Relaxed structures: amorphous SiO2/HfO2 with an oxide layer of 50% Eu and 50% Ho

Each slab has the added oxide between SiO2 below and HfO2 above. Learned potentials melted, quenched and relaxed it. DFT then relaxed only its middle, for up to 12 steps.

A slab (Eu4Hf24Ho4O108Si24), relaxed in r2SCAN:
164
Lattice="10.5 0 0 0 10.5 0 0 0 29" pbc="T T F"
O 4.816 9.271 5.299
O 5.303 1.534 5.425
O 2.946 6.941 5.522
O 7.318 10.379 5.51
O 1.127 8.597 5.613
O 5.71 4.229 5.726
Si 5.718 0.02 5.873
O 1.994 0.681 5.942
O 5.503 6.865 6.007
Si 4.252 7.87 6.015
O 0.053 6.23 6.089
O 7.854 5.862 6.225
Si 1.434 7.113 6.208
O 9.991 10.393 6.216
Si 5.011 2.874 6.307
O 3.381 3.003 6.273
O 0.699 2.908 6.383
Si 1.025 9.971 6.441
Si 8.499 0.38 6.522
O 8.59 2.023 6.5
Si 6.28 5.552 6.513
Si 2.096 2.129 6.698
Si 9.253 5.872 7.057
Si 9.8 2.844 7.23
O 5.594 0.103 7.496
O 3.852 8.416 7.482
O 9.397 4.352 7.596
O 1.685 7.072 7.827
O 5.571 2.79 7.852
O 1.512 9.627 7.972
O 8.112 10.235 7.965
O 6.005 5.307 8.114
O 2.183 1.842 8.303
O 9.069 6.907 8.321
Si 2.499 8.381 8.363
O 10.091 1.973 8.566
Si 6.66 10.375 8.678
Si 5.738 3.947 8.991
Si 1.062 2.216 9.404
O 6.288 9.01 9.467
O 6.274 1.062 9.64
O 4.292 3.984 9.731
O 1.52 3.74 9.867
Si 9.393 7.48 9.879
O 6.946 3.514 10.002
O 2.844 8.427 9.954
O 0.45 7.652 10.081
O 8.928 9.126 10.19
Si 2.925 4.297 10.538
O 1.272 1.228 10.647
O 2.88 5.898 10.617
Si 6.729 2.065 10.792
Ho 0.775 9.602 10.838
Si 5.678 8.957 10.986
Si 3.425 7.332 11.108
O 5.058 7.433 11.106
O 8.858 6.642 11.209
O 8.042 1.213 11.311
O 4.503 9.97 11.329
Si 8.326 10.079 11.459
O 5.491 2.343 11.755
O 6.971 9.332 11.938
O 2.99 3.614 12.033
Eu 3.439 1.109 12.173
O 9.68 10.111 12.32
O 2.894 7.586 12.59
Si 9.248 6.512 12.825
O 1.691 9.902 12.776
O 0.335 6.612 13.241
O 8.677 5.057 13.333
Eu 5.192 3.577 13.632
O 8.407 7.676 13.623
Ho 1.464 3.938 13.699
O 10.023 2.824 13.752
Ho 0.2 0.575 14.009
O 4.772 1.377 13.98
O 7.3 2.862 13.975
Hf 1.685 8.2 14.029
O 2.015 1.929 14.051
Si 8.691 3.662 14.203
O 3.536 5.042 14.459
O 10.409 8.918 14.738
O 8.296 10.321 14.697
Si 8.789 8.754 14.785
Ho 6.657 1.104 15.392
O 2.14 9.783 15.358
Eu 3.4 1.138 15.696
O 2.251 7.043 15.719
O 5.082 3.04 15.848
O 8.771 3.898 15.797
Si 2.821 5.516 15.828
O 1.63 4.365 15.93
O 5.168 10.148 16.006
O 8.396 8.174 16.237
O 3.595 5.313 17.313
O 10.43 2.301 17.5
O 6.95 2.424 17.47
Eu 1.769 8.99 17.455
O 3.221 2.679 17.675
Hf 5.218 3.659 17.676
Hf 8.629 3.658 17.738
O 6.889 4.951 17.711
O 7.037 10.44 17.681
O 3.366 0.05 17.765
O 10.302 4.913 17.808
Hf 5.157 9.385 17.83
O 10.216 9.97 17.764
Hf 1.39 3.589 17.907
Hf 8.435 9.013 18.009
O 3.818 7.939 18.233
O 6.524 7.96 18.389
O 1.427 7.267 18.85
O 8.857 7.384 19.095
Hf 10.379 0.966 19.18
Hf 6.939 1.244 19.238
Hf 6.989 6.226 19.218
Hf 3.274 6.314 19.151
Hf 3.285 1.29 19.295
O 8.688 2.263 19.329
O 5.16 2.378 19.288
Hf 10.382 6.155 19.304
O 1.5 2.266 19.483
O 1.729 4.898 19.621
O 5.085 5.325 19.596
O 8.581 4.941 19.715
O 1.625 10.278 19.698
O 5.178 10.335 19.66
O 8.578 10.257 19.75
O 3.381 0.946 21.33
O 6.876 0.943 21.331
O 10.381 0.942 21.336
O 3.383 6.196 21.338
O 6.878 6.193 21.341
O 10.378 6.192 21.34
O 3.375 3.67 21.532
O 6.877 3.668 21.532
O 10.381 3.665 21.531
O 3.377 8.921 21.535
O 6.879 8.915 21.53
O 10.378 8.917 21.527
Hf 1.628 4.781 21.825
Hf 5.127 4.783 21.825
Hf 8.63 4.782 21.823
Hf 1.627 10.033 21.817
Hf 5.129 10.03 21.818
Hf 8.628 10.031 21.817
Hf 3.377 2.193 22.917
Hf 6.876 2.195 22.915
Hf 10.379 2.196 22.918
Hf 3.378 7.446 22.922
Hf 6.879 7.444 22.922
Hf 10.379 7.448 22.919
O 1.636 0.9 23.29
O 5.13 0.9 23.29
O 8.621 0.903 23.288
O 5.124 3.34 23.346
O 8.63 3.342 23.343
O 5.128 6.15 23.3
O 1.634 6.153 23.294
O 8.63 6.152 23.296
O 1.624 8.593 23.344
O 5.129 8.59 23.343
O 8.629 8.594 23.343
O 1.626 3.34 23.35

A slab (Eu4Hf24Ho4O108Si24), relaxed in r2SCAN:
164
Lattice="10.5 0 0 0 10.5 0 0 0 29" pbc="T T F"
O 3.835 1.949 5.199
O 5.42 7.312 5.197
O 4.566 9.791 5.281
O 4.214 4.76 5.446
O 7.179 9.641 5.359
O 2.009 0.063 5.632
O 2.869 7.014 5.736
O 0.617 8.298 5.689
O 9.753 10.49 5.69
Si 3.579 0.453 5.842
O 0.619 5.64 5.825
Si 5.799 8.831 5.763
Si 4.319 6.324 5.941
O 7.817 1.751 6.048
Si 3.627 3.347 6.044
Si 8.202 0.136 6.171
O 2.006 3.444 6.222
Si 0.658 9.84 6.187
O 9.778 3.491 6.332
Si 1.352 7.005 6.285
Si 0.667 4.243 6.655
Si 8.435 2.931 7.032
O 3.978 0.544 7.42
O 4.425 3.103 7.44
O 5.976 8.555 7.357
O 4.625 6.351 7.544
O 7.401 4.099 7.555
O 0.725 9.852 7.796
O 8.092 10.269 7.765
O 1.272 7.04 7.918
Si 4.677 1.736 8.278
O 0.771 4.534 8.253
O 8.822 2.155 8.399
Si 5.634 7.336 8.37
O 6.238 1.427 8.602
O 9.309 5.964 8.664
Si 7.788 0.97 8.814
Si 7.882 5.164 8.8
Si 0.43 5.978 8.818
O 6.863 6.361 8.819
Si 0.984 10.382 9.279
O 1.286 1.5 9.457
O 3.978 1.807 9.731
O 4.9 7.755 9.761
O 2.428 10.001 9.997
O 10.218 9.915 10.137
O 1.09 6.049 10.243
O 7.739 4.602 10.325
O 7.949 0.545 10.38
Si 2.646 1.128 10.352
Si 4.742 7.301 11.32
Si 9.125 10.3 11.251
O 5.906 6.175 11.635
Si 1.507 6.65 11.655
O 3.193 6.738 11.709
Si 7.36 5.363 11.756
O 2.595 1.477 11.886
O 0.484 7.888 11.886
O 8.615 8.943 11.976
O 8.655 6.324 12.176
O 4.952 8.588 12.256
O 9.679 0.793 12.405
Si 9.495 7.708 12.607
O 7.269 4.191 12.848
O 1.091 5.581 12.77
O 4.757 0.596 13.282
Ho 6.03 2.437 13.338
Si 4.522 9.497 13.532
Hf 2.748 1.618 13.84
O 1.558 3.15 13.795
O 2.949 9.325 13.919
Si 9.972 0.926 14.015
Ho 10.081 4.464 14.049
Eu 2.826 4.955 14.02
O 9.759 7.687 14.179
O 4.188 3.089 14.264
O 1.018 0.52 14.396
O 9.581 2.434 14.478
O 5.436 9.097 14.824
O 9.063 0.006 14.95
O 6.788 1.738 15.049
O 4.546 5.715 15.166
O 1.038 5.068 15.509
O 7.507 7.033 15.717
O 3.272 0.755 15.844
Hf 2.099 9.71 15.758
Ho 9.098 8.636 16.009
O 8.807 4.547 16.102
Ho 5.332 7.35 16.146
Eu 5.503 0.399 16.294
Eu 8.447 1.967 16.51
O 3.141 8.179 16.463
Si 8.041 5.858 16.741
Eu 4.615 4.149 16.779
O 0.524 9.417 17.106
O 7.849 10.162 17.21
Hf 0.696 4.411 17.322
O 5.824 2.365 17.395
O 2.512 3.493 17.395
O 0.017 2.51 17.639
O 6.63 5.569 17.554
O 9.164 6.713 17.56
O 4.269 6.249 17.87
O 1.244 6.206 18.116
O 5.558 9.413 18.06
Hf 2.766 7.539 18.36
O 8.044 2.592 18.727
O 2.687 9.622 18.664
O 9.8 4.627 19.059
Hf 7.763 9.658 19.108
O 4.47 3.966 19.153
Hf 0.575 9.818 19.198
Hf 2.813 2.77 19.274
O 9.427 8.486 19.316
O 9.406 0.496 19.388
Hf 6.102 2.629 19.359
Hf 5.62 6.161 19.433
Hf 10.205 6.564 19.387
O 4.23 1.314 19.484
Hf 9.845 2.557 19.508
Hf 4.473 9.811 19.63
O 1.395 1.177 19.849
O 4.126 7.747 19.838
O 6.838 7.806 19.852
O 1.298 7.915 19.905
O 6.676 0.669 19.957
O 1.611 4.132 19.962
O 6.735 4.518 20.013
O 0.201 2.647 21.537
O 5.447 2.663 21.536
O 0.205 6.15 21.538
O 5.45 6.153 21.536
O 0.198 9.656 21.532
O 5.448 9.651 21.529
O 2.725 2.657 21.735
O 7.975 2.657 21.73
O 2.728 6.154 21.732
O 7.98 6.151 21.725
O 2.725 9.656 21.724
O 7.972 9.652 21.735
Hf 1.61 0.905 22.018
Hf 6.863 0.905 22.017
Hf 1.612 4.405 22.023
Hf 6.859 4.406 22.021
Hf 1.613 7.906 22.015
Hf 6.861 7.9 22.017
Hf 4.196 2.657 23.122
Hf 9.446 2.652 23.119
Hf 4.197 6.156 23.121
Hf 9.445 6.151 23.119
Hf 4.196 9.655 23.112
Hf 9.448 9.652 23.117
O 0.239 0.9 23.491
O 3.049 0.904 23.543
O 5.489 0.907 23.484
O 8.299 0.906 23.545
O 0.239 4.401 23.493
O 5.49 4.408 23.495
O 8.298 4.405 23.547
O 0.24 7.907 23.485
O 3.049 7.909 23.542
O 5.49 7.906 23.488
O 8.299 7.898 23.545
O 3.048 4.408 23.552

A slab (Eu4Hf24Ho4O108Si24), relaxed in r2SCAN:
164
Lattice="10.5 0 0 0 10.5 0 0 0 29" pbc="T T F"
O 3.696 0.195 5.115
O 1.957 2.213 5.153
O 0.95 10.071 5.202
O 6.264 9.827 5.316
O 7.103 7.134 5.489
O 8.821 9.131 5.498
Si 2.177 0.62 5.575
O 6.562 4.452 5.583
O 9.173 5.46 5.579
O 1.336 4.87 5.669
O 0.394 7.495 5.83
O 3.919 3.954 5.928
Si 7.304 8.705 5.943
Si 5.102 0.3 5.972
Si 2.313 3.588 6.019
Si 7.601 5.665 6.026
Si 10.387 9.056 5.986
O 5.554 1.892 6.091
Si 0.138 5.901 6.18
Si 5.445 3.518 6.386
O 2.238 0.575 7.184
O 10.259 9.547 7.529
O 4.855 10.169 7.456
O 2.057 3.175 7.567
O 7.612 5.646 7.648
O 6.982 8.707 7.557
O 0.058 5.784 7.794
O 5.776 3.847 7.976
Si 1.889 1.726 8.251
Si 5.565 8.991 8.322
O 4.657 7.613 8.361
O 2.013 7.337 8.542
O 0.335 1.472 8.648
Si 6.919 4.729 8.78
Si 10.296 10.442 8.857
Si 0.677 6.564 9.061
Si 3.382 7.59 9.361
O 7.916 3.653 9.508
O 2.719 1.307 9.631
O 1.024 9.826 9.71
O 9.013 10.011 9.739
O 10.199 7.613 9.764
O 6.5 5.938 9.861
O 6.074 8.803 9.892
O 1.007 5.412 10.117
O 3.441 9.178 10.066
Si 2.369 10.373 10.346
O 3.497 6.696 10.641
Si 9.334 8.663 10.648
Si 6.572 7.39 10.694
Si 8.445 3.31 11.015
O 8.101 7.763 11.068
O 10.025 3.582 11.204
Si 0.772 4.564 11.437
O 8.234 1.776 11.519
O 2.167 3.816 11.778
O 4.832 4.241 12.043
O 7.557 4.274 11.97
O 10.068 9.236 11.992
O 2.11 10.297 11.973
O 5.85 7.353 12.141
Ho 3.902 8.071 12.279
O 0.43 5.529 12.732
Si 6.225 3.953 12.83
Si 3.379 4.254 12.775
O 1.605 7.926 12.838
Si 0.936 9.444 12.818
O 6.869 10.236 12.754
Si 7.524 1.175 12.873
O 6.301 2.313 13.149
O 3.029 5.875 13.264
Si 1.489 6.46 13.543
O 3.39 3.476 14.149
O 4.039 9.055 14.188
O 8.35 1.268 14.295
O 6.323 4.611 14.268
O 0.776 9.999 14.292
Eu 6.252 9.235 14.587
O 1.215 6.453 15.102
Ho 6.466 2.339 15.465
Eu 3.147 0.114 15.613
O 5.359 0.492 15.552
Ho 9.797 0.293 15.786
Eu 3.156 4.959 15.858
Eu 9.975 5.144 16.028
O 1.262 3.845 16.058
O 8.311 6.692 16.087
Ho 6.526 5.527 16.187
O 4.811 6.888 16.206
O 8.012 9.396 16.174
O 1.257 1.154 16.332
O 8.171 3.608 16.267
O 4.988 3.649 16.384
Hf 1.3 2.631 17.648
Hf 8.487 8.083 17.592
O 2.961 9.241 17.55
O 10.262 9.341 17.648
O 3.344 1.507 17.795
O 9.688 1.508 17.774
O 10.255 6.747 17.84
O 6.578 1.785 17.923
O 2.844 6.686 17.949
O 2.959 3.978 18.016
O 10.117 4.031 18.035
O 6.591 7.259 18.042
Hf 4.571 7.86 17.975
O 6.59 4.414 18.117
Hf 4.803 3.064 18.324
Hf 8.294 3.085 18.287
Hf 1.31 8.119 18.281
O 5.004 9.698 19.002
O 8.158 9.711 19.09
Hf 3.11 0.289 19.333
Hf 10.028 0.272 19.34
Hf 6.591 0.41 19.444
Hf 10.112 5.486 19.544
Hf 6.657 5.794 19.545
O 1.283 1.603 19.605
Hf 2.937 5.383 19.56
O 1.365 9.632 19.606
O 4.768 4.457 19.771
O 8.34 4.456 19.798
O 4.738 6.987 19.828
O 4.79 1.632 19.934
O 8.328 1.669 19.934
O 1.267 4.442 19.93
O 8.397 6.974 19.866
O 1.273 6.993 19.953
O 3.051 0.571 21.558
O 6.556 0.571 21.558
O 10.054 0.57 21.559
O 3.059 5.821 21.558
O 6.56 5.821 21.555
O 10.056 5.82 21.557
O 6.557 8.349 21.75
O 3.06 3.098 21.758
O 6.561 3.099 21.755
O 10.059 3.099 21.756
O 3.059 8.35 21.752
O 10.059 8.348 21.752
Hf 1.308 1.987 22.044
Hf 4.811 1.988 22.043
Hf 8.309 1.986 22.044
Hf 1.309 7.237 22.04
Hf 4.808 7.237 22.038
Hf 8.308 7.237 22.037
Hf 3.06 4.572 23.145
Hf 6.561 4.576 23.142
Hf 10.059 4.572 23.144
Hf 3.057 9.824 23.143
Hf 6.557 9.821 23.142
Hf 10.057 9.823 23.142
O 1.306 0.618 23.517
O 4.805 0.619 23.514
O 8.307 0.619 23.519
O 1.31 5.868 23.513
O 4.811 5.869 23.512
O 8.308 5.872 23.515
O 1.308 3.426 23.572
O 4.812 3.429 23.569
O 8.31 3.429 23.569
O 1.307 8.677 23.565
O 4.808 8.677 23.566
O 8.306 8.678 23.562

A slab (Eu4Hf24Ho4O108Si24), relaxed in r2SCAN:
164
Lattice="10.5 0 0 0 10.5 0 0 0 29" pbc="T T F"
O 8.274 3.358 5.098
O 6.327 1.685 5.179
O 5.627 4.313 5.413
O 10.084 5.055 5.507
O 4.597 10.316 5.539
O 1.891 0.118 5.638
Si 6.782 3.162 5.669
O 0.167 2.249 5.812
O 9.786 10.264 5.939
Si 9.652 3.538 5.954
O 1.067 7.062 5.96
O 9.02 7.674 5.979
O 7.184 9.766 6.041
Si 5.993 0.391 6.107
O 3.271 8.268 6.179
Si 0.534 0.724 6.341
O 3.303 5.57 6.254
Si 10.114 6.482 6.317
Si 3.222 9.884 6.259
Si 8.67 9.215 6.47
Si 4.653 4.762 6.679
Si 2.508 6.942 6.671
O 6.888 3.154 7.298
O 4.352 3.371 7.515
O 9.363 3.619 7.537
O 5.704 0.952 7.631
O 5.41 5.811 7.644
O 3.261 10.345 7.811
O 9.987 6.098 7.909
O 0.81 0.624 7.971
Si 5.638 2.513 8.104
O 8.748 9.251 8.091
O 2.224 7.022 8.264
Si 9.175 4.836 8.575
O 6.569 7.898 8.589
O 7.698 5.417 8.839
Si 6.348 6.304 8.844
Si 2.168 0.381 8.861
Si 7.678 8.93 9.229
O 1.83 9.434 9.641
O 5.721 2.714 9.686
Si 2.035 7.82 9.707
O 7.023 10.308 9.826
O 2.551 1.513 9.877
O 9.785 4.382 9.97
O 5.738 6.006 10.296
O 8.48 8.306 10.481
O 0.83 7.177 10.634
O 3.391 7.585 10.588
Si 5.363 2.741 11.253
O 1.272 3.335 11.254
O 5.296 9.239 11.335
Si 2.352 2.153 11.381
Si 10.264 3.905 11.432
Si 6.476 10.316 11.355
O 3.819 2.835 11.588
O 6.11 1.366 11.846
Si 6.106 5.678 11.831
Si 4.235 8.113 11.844
Si 9.011 9.002 11.877
O 10.258 9.966 11.931
O 5.968 4.042 12.014
O 9.249 2.947 12.167
Si 0.337 6.807 12.151
O 10.436 5.258 12.36
O 7.653 9.843 12.384
O 7.534 5.954 12.471
O 5.066 6.8 12.527
O 2.089 1.174 12.585
O 9.499 7.638 12.686
O 3.547 8.745 13.123
O 1.47 7.181 13.235
Eu 1.422 9.709 13.417
Ho 7.863 2.163 13.54
Hf 8.148 5.91 14.362
Ho 5.239 7.814 14.692
O 6.208 2.626 14.828
O 3.239 4.615 14.917
O 6.179 5.601 14.927
O 8.539 0.885 14.984
O 8.443 4.01 15.067
Ho 1.812 6.355 15.14
O 1.815 0.435 15.201
O 7.624 7.683 15.168
O 5.258 9.832 15.165
Eu 2.18 2.605 15.395
O 9.937 6.301 15.422
O 0.105 8.979 15.466
Hf 5.089 4.053 15.602
O 3.348 7.66 15.75
O 0.107 2.973 16.008
O 4.168 2.171 16.203
Eu 6.553 0.743 16.296
Eu 10.254 0.574 16.4
Hf 9.191 7.994 16.35
Ho 3.388 9.825 16.422
Si 9.179 3.58 16.462
O 8.528 2.299 17.289
O 8.564 9.775 17.282
O 2.279 3.777 17.608
O 5.125 4.321 17.61
O 2.248 1.123 17.689
O 9.109 4.7 17.651
O 5.156 9.74 17.764
O 1.879 9.009 17.943
Hf 3.872 2.379 18.224
O 5.737 1.725 18.307
O 9.063 7.504 18.375
O 10.319 0.706 18.978
O 0.608 6.104 19.243
O 3.357 6.134 19.174
Hf 8.83 2.304 19.304
Hf 1.796 4.511 19.322
Hf 8.793 5.701 19.315
O 6.889 6.161 19.274
Hf 8.873 9.5 19.274
Hf 5.63 0.045 19.444
Hf 1.868 0.05 19.351
Hf 5.197 5.232 19.363
Hf 1.987 7.628 19.366
O 7.684 0.746 19.479
O 3.694 0.951 19.71
O 0.091 3.475 19.875
O 3.707 3.688 19.892
O 7.5 3.674 19.886
O 7.08 8.932 19.948
O 0.341 8.86 19.963
O 3.406 8.885 19.982
O 1.923 4.928 21.52
O 5.424 4.932 21.522
O 8.915 4.933 21.523
O 1.923 10.177 21.516
O 5.424 10.181 21.517
O 8.914 10.181 21.517
O 1.926 2.402 21.711
O 5.428 2.404 21.717
O 8.925 2.405 21.715
O 1.925 7.651 21.713
O 5.425 7.653 21.717
O 8.924 7.654 21.715
Hf 0.176 3.517 22.003
Hf 3.676 3.517 22.003
Hf 7.175 3.522 22.006
Hf 0.176 8.765 21.999
Hf 3.677 8.766 22
Hf 7.175 8.771 22.003
Hf 1.926 0.929 23.099
Hf 5.426 0.931 23.102
Hf 8.925 0.932 23.101
Hf 1.926 6.18 23.103
Hf 5.426 6.181 23.107
Hf 8.924 6.182 23.106
O 0.177 2.077 23.528
O 3.675 2.076 23.529
O 7.177 2.079 23.529
O 0.174 4.886 23.474
O 3.675 4.886 23.476
O 7.173 4.888 23.484
O 0.176 7.328 23.529
O 3.675 7.328 23.53
O 7.177 7.33 23.531
O 0.173 10.136 23.468
O 3.675 10.135 23.471
O 7.174 10.137 23.479

A slab (Eu4Hf24Ho4O108Si24), relaxed in r2SCAN:
164
Lattice="10.5 0 0 0 10.5 0 0 0 30" pbc="T T F"
O 10.432 10.447 5.362
O 2.629 0.649 5.463
O 0.204 5.222 5.46
O 7.85 9.579 5.485
O 0.784 2.546 5.641
O 2.8 4.302 5.58
O 5.471 4.987 5.692
O 8.093 5.905 5.651
O 6.049 7.687 5.845
O 9.876 7.841 5.814
Si 1.084 0.961 5.944
O 5.212 10.276 5.859
Si 1.238 4.073 6.041
Si 9.383 9.387 6.055
O 4.524 2.376 6.175
Si 6.55 6.152 6.158
Si 9.622 6.257 6.161
Si 6.425 9.243 6.243
Si 4.026 0.804 6.332
Si 4.257 4.004 6.275
O 1.032 0.646 7.531
O 1.184 4.244 7.653
O 9.28 9.691 7.66
O 4.113 4.438 7.832
O 6.723 6.075 7.753
O 9.85 6.064 7.779
O 6.734 9.429 7.845
O 3.598 0.367 7.865
Si 8.024 10.09 8.609
Si 2.177 0.593 8.654
O 7.815 1.216 8.699
Si 0.467 5.274 8.673
O 5.628 2.714 8.979
Si 4.822 4.049 9.241
Si 6.633 6.378 9.344
O 2.202 2.019 9.418
O 1.564 6.148 9.483
Si 6.733 1.81 9.847
O 10.162 4.397 9.797
O 1.866 10.006 9.84
O 5.82 5.123 9.934
O 5.826 7.637 9.935
O 8.101 6.628 10.014
O 8.243 9.368 10.027
O 10.337 7.886 10.2
O 3.678 3.951 10.399
Si 8.784 7.989 10.59
O 4.2 9.303 10.647
O 6.079 0.752 10.75
O 7.61 2.956 10.718
Si 2.653 2.77 10.76
Si 0.977 6.941 10.764
Si 2.684 9.35 11.059
Si 0.065 4.238 11.345
Si 5.297 8.319 11.308
O 1.392 3.403 11.531
O 2.079 7.863 11.454
O 3.292 1.787 11.826
O 0.362 5.825 11.836
Si 7.828 3.359 12.247
O 8.775 8.004 12.226
O 6.433 9 12.222
O 9.477 3.7 12.405
O 4.556 7.325 12.377
O 2.664 9.926 12.598
O 7.3 4.794 12.751
Si 3.293 0.868 13.13
O 7.314 2.166 13.268
Si 7.609 8.67 13.258
Eu 5.276 5.484 13.433
O 4.86 0.754 13.531
Ho 9.354 6.167 13.693
Eu 2.641 7.752 13.947
Si 5.932 1.828 14.079
O 3.026 5.618 14.082
O 7.355 7.253 14.091
O 0.44 7.695 14.079
O 8.095 9.85 14.19
O 2.369 1.234 14.35
O 5.317 3.319 14.424
O 6.18 1.384 15.642
O 5.12 5.645 15.674
O 10.092 5.841 15.667
O 10.074 2.033 15.891
O 5.238 8.756 15.874
O 2.07 3.458 16.019
Ho 8.844 0.145 16.057
Hf 1.495 1.498 16.114
O 7.619 4.885 16.093
Hf 3.101 5.144 16.051
Hf 0.219 7.894 16.134
O 0.526 9.962 16.053
O 2.329 7.237 16.195
Ho 6.73 7.164 16.224
Hf 6.207 3.57 16.37
O 8.784 8.328 16.567
Ho 9.542 3.989 16.674
Hf 5.216 10.375 16.896
O 3.332 0.771 17.058
O 7.716 2.551 17.427
O 7.103 10.324 17.537
O 4.856 4.098 17.662
O 2.378 5.334 17.955
O 0.373 7.826 18.174
O 1.34 1.814 18.254
O 6.881 7.508 18.345
Eu 2.511 7.577 18.566
O 4.295 9.266 18.647
O 9.305 0.152 18.694
O 5.288 1.27 18.784
O 10.014 4.515 18.786
Eu 8.848 8.415 18.886
Hf 3.237 1.183 19.023
Hf 7.336 1.29 18.972
Hf 1.438 4.508 19.445
O 4.553 6.475 19.478
O 6.786 3.759 19.649
Hf 5.62 8.195 19.638
Hf 4.934 4.498 19.662
Hf 0.15 1.148 19.787
O 3.381 3.189 19.765
O 1.863 10.401 20.026
O 8.827 2.221 20.193
O 1.701 6.27 20.225
O 7.033 9.773 20.189
Hf 8.583 4.345 20.253
O 1.033 2.822 20.532
O 7.959 6.252 20.532
O 0.132 4.803 21.745
O 5.59 8.105 21.682
O 5.503 4.915 21.758
O 0.248 0.828 21.881
O 2.856 8.153 21.948
O 5.668 1.187 22.005
O 2.933 4.691 22.007
O 0.391 8.148 21.956
O 2.873 1.035 22.093
Hf 2.033 2.898 22.235
Hf 6.86 9.848 22.241
O 8.128 4.391 22.297
Hf 1.826 6.353 22.253
Hf 1.744 9.849 22.317
Hf 7.069 6.218 22.424
O 8.104 8.243 22.468
O 8.179 0.759 22.893
Hf 6.98 2.696 23.383
Hf 4.343 8.126 23.362
Hf 9.707 4.577 23.481
Hf 4.462 4.827 23.516
Hf 9.765 7.918 23.518
Hf 4.395 0.94 23.614
Hf 9.94 1.239 23.614
O 3.619 2.903 23.685
O 0.704 2.902 23.76
O 0.513 6.329 23.823
O 5.691 6.655 23.798
O 5.638 9.662 23.81
O 8.573 6.269 23.941
O 3.2 6.444 23.851
O 3.088 9.786 23.924
O 0.111 9.814 23.966
O 8.79 2.849 24.323
O 6.151 4.182 24.302
O 5.921 1.63 24.622

A slab (Eu4Hf24Ho4O108Si24), relaxed in r2SCAN:
164
Lattice="10.5 0 0 0 10.5 0 0 0 29" pbc="T T F"
O 8.019 7.15 5.214
O 6.321 9.27 5.319
O 5.318 6.712 5.466
O 4.869 4.063 5.607
O 8.17 0.663 5.669
O 5.598 1.404 5.841
Si 6.573 7.713 5.792
O 0.346 6.641 5.861
O 3.066 2.214 6.019
Si 6.651 0.181 6.106
O 2.818 5.676 6.112
Si 4.449 5.534 6.206
O 0.367 1.914 6.257
Si 4.62 2.615 6.339
Si 9.285 6.987 6.252
O 8.524 3.012 6.438
Si 9.27 1.555 6.534
O 1.88 10.378 6.584
Si 1.857 1.486 6.816
Si 1.638 6.504 6.863
O 9.398 8.479 6.905
O 8.886 5.684 7.135
O 2.342 7.92 7.183
O 6.735 7.722 7.412
Si 8.494 4.187 7.551
O 6.513 10.289 7.704
O 4.791 5.529 7.802
Si 1.972 9.331 7.818
O 9.37 0.597 7.858
O 4.869 2.918 7.94
Si 9.541 9.507 8.161
O 7.057 4.287 8.251
O 1.124 5.967 8.329
O 2.27 1.735 8.404
Si 6.81 8.898 8.522
O 9.59 3.572 8.579
Si 5.484 4.293 8.596
O 0.569 9.319 8.654
O 3.149 9.835 8.81
O 8.341 9.028 9.091
Si 2.903 0.773 9.584
Si 0.698 5.803 9.869
O 5.925 8.829 9.88
Si 9.744 4.011 10.135
O 9.57 5.664 10.063
O 5.133 4.264 10.151
O 4.203 1.384 10.336
O 0.904 4.206 10.461
O 6.379 6.497 10.595
O 1.742 0.552 10.691
O 1.37 6.787 10.912
O 8.878 3.231 11.2
Si 6.439 8.002 11.212
Si 5.658 5.26 11.318
O 7.953 8.503 11.487
O 6.585 2.039 11.586
Si 5.012 1.563 11.763
O 10.08 10.075 11.89
Si 1.202 10.287 11.998
Si 7.592 3.144 12.242
O 6.799 4.571 12.213
O 4.372 5.629 12.204
O 1.886 8.82 12.2
Si 1.148 7.388 12.447
Si 9.08 8.944 12.504
O 5.016 0.218 12.598
Eu 2.663 4.223 12.605
O 4.28 2.701 12.691
O 5.742 7.994 12.659
O 10.078 7.674 12.845
O 1.547 0.785 13.198
O 1.637 6.194 13.426
O 8.106 3.021 13.734
O 8.377 9.372 13.906
Ho 6.138 9.827 14.068
Ho 4.882 6.524 14.234
O 1.912 2.938 14.483
Si 1.565 1.342 14.709
O 3.62 4.763 14.665
O 1.459 8.934 14.805
Eu 4.372 2.63 15.071
O 4.712 8.572 15.089
Ho 8.346 4.379 15.416
O 6.558 5.755 15.354
O 2.945 0.82 15.506
O 0.228 0.855 15.509
O 6.062 1.054 15.46
Eu 9.961 8.77 15.529
Ho 1.376 5.232 15.597
Hf 2.959 9.029 15.927
O 10.285 3.652 15.973
O 10.017 6.475 15.964
O 2.732 7.03 16.355
O 7.946 2.668 16.795
Hf 9.916 2.011 16.986
Hf 6.565 1.181 17.391
O 4.637 2.441 17.383
O 8.375 0.154 17.511
O 2.116 9.912 17.536
O 1.439 2.353 17.604
Eu 6.491 6.238 17.554
O 0.006 8.541 17.609
O 4.596 5.002 17.711
O 8.42 5.068 17.71
O 4.809 10.431 17.689
O 1.332 5.347 17.852
Hf 3.08 1.195 17.988
Hf 9.861 6.547 18.125
O 4.922 7.633 18.133
O 8.077 7.689 18.081
Hf 3.213 6.397 18.214
O 9.881 2.69 18.928
O 6.59 2.502 19.086
Hf 8.57 9.302 19.149
Hf 4.817 3.673 19.196
Hf 1.276 3.753 19.208
Hf 1.163 9.095 19.24
Hf 8.224 3.787 19.262
Hf 4.683 9.211 19.266
O 2.815 7.918 19.411
O 3.083 2.609 19.468
O 6.609 9.989 19.605
O 6.514 5.041 19.672
O 10.044 5.07 19.715
O 10.17 10.438 19.702
O 3.081 10.478 19.725
O 3.043 5.061 19.754
O 10.126 7.765 19.764
O 1.319 3.923 21.348
O 8.323 3.926 21.35
O 1.314 9.174 21.343
O 4.824 9.175 21.344
O 8.318 9.176 21.343
O 4.814 3.924 21.35
O 1.323 1.202 21.531
O 4.817 1.203 21.536
O 8.32 1.202 21.536
O 1.32 6.448 21.541
O 4.819 6.45 21.538
O 8.317 6.451 21.539
Hf 3.069 0.085 21.822
Hf 6.568 0.085 21.824
Hf 10.07 0.083 21.823
Hf 3.069 5.331 21.833
Hf 6.568 5.335 21.83
Hf 10.068 5.332 21.833
Hf 1.321 2.667 22.929
Hf 4.818 2.667 22.931
Hf 8.322 2.667 22.929
Hf 1.319 7.918 22.927
Hf 4.82 7.919 22.927
Hf 8.319 7.922 22.928
O 10.072 1.518 23.349
O 3.064 3.958 23.306
O 6.569 3.961 23.301
O 10.073 3.96 23.307
O 3.066 9.208 23.29
O 6.571 9.214 23.299
O 10.068 9.212 23.298
O 3.068 1.514 23.356
O 6.568 1.521 23.352
O 3.071 6.768 23.359
O 6.567 6.771 23.356
O 10.067 6.77 23.356
